Relaxed point defects in Cd2AlCuTe4 (I-4)

Each is one defect in a periodic cell, named by the atoms that it adds and removes. Nearby atoms may have rearranged, and its site needn't be the most stable one. Unless it was free, the lattice is the bulk crystal's, which may come from another functional.

One interstitial H atom (Al6Cd12Cu6HTe24, charge +1), loosely relaxed in HSE06:
49
Lattice="3.1439 -9.4318 -6.1788 3.1439 9.4318 -6.1788 9.4318 -3.1439 6.1788" pbc="T T T"
Cd 6.274 -3.165 -9.328
Cd 6.179 3.241 -9.117
Cu 9.702 -0.348 -8.931
Te 4.695 -4.889 -7.771
Te 7.799 -1.448 -7.705
Te 4.689 1.355 -7.731
Al 6.379 -6.185 -6.278
Cd 9.446 -3.166 -6.16
Cd 3.152 -3.125 -6.179
Al 6.282 0.011 -6.151
Al 12.586 -0.013 -6.158
Al 6.267 6.271 -6.174
Cd 9.415 3.148 -6.14
Te 4.687 -7.67 -4.821
Te 7.671 -4.703 -4.587
Te 13.91 -4.723 -4.594
Te 4.894 -1.571 -4.608
Te 11.18 -1.569 -4.614
Te 7.668 1.582 -4.599
Te 4.899 4.689 -4.62
H 5.769 -8.512 -3.821
Cd 9.458 -6.288 -3.109
Cu 6.273 -3.122 -3.09
Cu 12.536 -3.132 -3.088
Cd 3.134 0.014 -3.112
Cd 9.432 0.008 -3.083
Cu 12.549 3.142 -3.106
Cu 6.292 3.151 -3.082
Te 11.006 -10.814 -1.569
Te 11.003 -4.53 -1.561
Te 1.584 -1.787 -1.602
Te 7.857 -1.765 -1.578
Te 4.735 1.744 -1.58
Te 11.013 1.761 -1.564
Te 7.856 4.531 -1.571
Te 7.883 -8.01 -1.525
Te 4.743 -4.509 -1.543
Cd 12.454 6.122 -0.114
Al 9.423 -3.147 -0.006
Cd 6.327 0.007 -0.016
Cd 12.559 -0.009 0.002
Al 9.419 3.129 -0.014
Te 4.544 -1.565 1.522
Te 10.815 -7.837 1.557
Te 8.04 -4.712 1.566
Te 10.802 -1.568 1.56
Te 8.052 1.556 1.563
Cd 6.28 -3.144 3.079
Cu 9.429 -0.013 3.08

One interstitial H atom (Al6Cd12Cu6HTe24, atomic moments summing to 0.5 μB), loosely relaxed in HSE06:
49
Lattice="3.1439 -9.4318 -6.1788 3.1439 9.4318 -6.1788 9.4318 -3.1439 6.1788" pbc="T T T"
Cd 6.295 -3.099 -9.358
Cd 6.245 3.22 -9.178
Cu 9.648 -0.296 -8.953
Te 4.702 -4.824 -7.85
Te 7.837 -1.49 -7.654
Te 4.727 1.363 -7.735
Al 6.256 -6.197 -6.272
Cd 3.152 -3.149 -6.187
Al 6.295 -0.013 -6.154
Cd 3.144 3.121 -6.178
Cd 9.444 3.114 -6.157
Al 6.289 6.27 -6.182
Cd 9.457 -3.203 -6.107
Te 4.591 -7.617 -4.907
Te 7.643 -4.744 -4.588
Te 13.932 -4.68 -4.646
Te 4.884 -1.572 -4.603
Te 11.208 -1.574 -4.596
Te 7.668 1.575 -4.597
Te 4.905 4.699 -4.629
H 5.82 -8.596 -3.662
Cd 9.423 -6.319 -3.085
Cu 6.282 -3.131 -3.096
Cu 12.568 -3.141 -3.072
Cd 3.131 0.014 -3.09
Cd 9.441 -0.001 -3.088
Cu 6.276 3.142 -3.081
Cu 12.546 3.158 -3.083
Cd 9.405 6.269 -3.132
Te 10.96 -10.805 -1.633
Te 10.999 -4.54 -1.572
Te 1.58 -1.781 -1.583
Te 7.85 -1.753 -1.57
Te 4.701 1.77 -1.565
Te 11.015 1.753 -1.558
Te 7.85 4.522 -1.571
Te 7.917 -8.063 -1.486
Te 4.762 -4.527 -1.538
Cd 12.481 6.229 -0.139
Al 9.494 -9.436 0.049
Al 9.428 -3.147 -0.014
Cd 6.277 0.007 -0.006
Al 9.425 3.138 -0.015
Te 4.53 -1.582 1.542
Te 8.035 1.57 1.543
Te 10.821 -7.809 1.599
Te 8.05 -4.719 1.557
Te 10.802 -1.568 1.561
Cu 9.417 0.007 3.07

One interstitial H atom (Al6Cd12Cu6HTe24, charge -1), loosely relaxed in HSE06:
49
Lattice="3.1439 -9.4318 -6.1788 3.1439 9.4318 -6.1788 9.4318 -3.1439 6.1788" pbc="T T T"
Cd 6.288 0.011 -12.335
Cd 6.225 -3.111 -9.32
Cu 9.399 -0.008 -9.243
Cd 6.262 3.151 -9.249
Te 4.674 -4.909 -7.763
Te 7.863 -1.418 -7.713
Te 4.692 1.433 -7.689
Cd 9.514 -3.261 -6.293
Al 6.258 -6.255 -6.17
Al 6.293 0.01 -6.192
Al 12.557 0.001 -6.176
Cd 9.416 3.154 -6.155
Al 6.274 6.298 -6.159
Te 4.897 -7.843 -4.595
Te 7.632 -4.647 -4.63
Te 11.128 -1.561 -4.649
Te 4.859 -1.524 -4.616
Te 7.608 1.628 -4.606
Te 4.926 4.727 -4.574
Te 13.936 -4.553 -4.534
Cd 9.374 0.02 -3.152
Cd 9.361 -6.216 -3.079
Cu 6.242 -3.093 -3.091
Cd 3.098 0.069 -3.093
Cu 12.504 -3.013 -3.029
Cu 6.354 3.243 -2.973
Cd 9.29 6.179 -2.971
Te 11.06 1.748 -1.757
Te 7.83 -8.032 -1.553
Te 4.709 -4.508 -1.559
Te 1.563 -1.74 -1.563
Te 7.824 -1.716 -1.571
Te 4.699 1.799 -1.556
Te 10.946 -10.87 -1.539
Te 10.975 -4.487 -1.549
Te 8.02 4.336 -1.366
Cd 12.586 -6.265 -0.03
Al 9.399 -3.093 0.008
Cd 6.24 0.013 0.017
Cd 12.517 0.126 0.015
Al 10.004 2.664 0.468
H 11.06 1.746 1.377
Te 10.837 -7.845 1.53
Te 8.006 -4.662 1.561
Te 4.516 -1.575 1.597
Te 10.763 -1.501 1.571
Te 7.923 1.558 1.638
Cu 9.476 -6.219 2.994
Cu 9.303 -0.008 3.138
